Relaxed surfaces of NaAlS2 (R-3m)

Miller indices refer to the conventional cell with roughly a = 3.6 Å, c = 19.6 Å. A slab's termination, or an adsorbate's site, needn't be the most stable one. Unless it was free, the lattice is the bulk crystal's, which may come from another functional.

A (10-14) slab (6 Al, 6 Na and 12 S atoms), relaxed in r2SCAN:
24
Lattice="3.555 0 0 0 7.7194 0 0 0 28.1912" pbc="T T F"
S 0 5.035 7.333
Na 1.778 2.753 7.408
S 0 0.497 7.719
Al 1.778 6.517 7.848
Na 0 4.405 10.119
Al 0 0.595 10.168
S 1.778 6.615 10.151
S 1.778 2.231 10.308
S 0 0.577 12.619
Al 1.778 2.229 12.787
Na 1.778 6.066 12.839
S 0 3.882 12.946
S 1.778 2.2 15.246
Na 0 0.017 15.352
Al 0 3.853 15.404
S 1.778 5.505 15.572
S 0 3.852 17.883
Al 1.778 5.488 18.024
S 0 7.187 18.04
Na 1.778 1.678 18.072
Al 0 7.285 20.343
S 1.778 5.585 20.472
Na 0 3.329 20.783
S 1.778 1.048 20.859
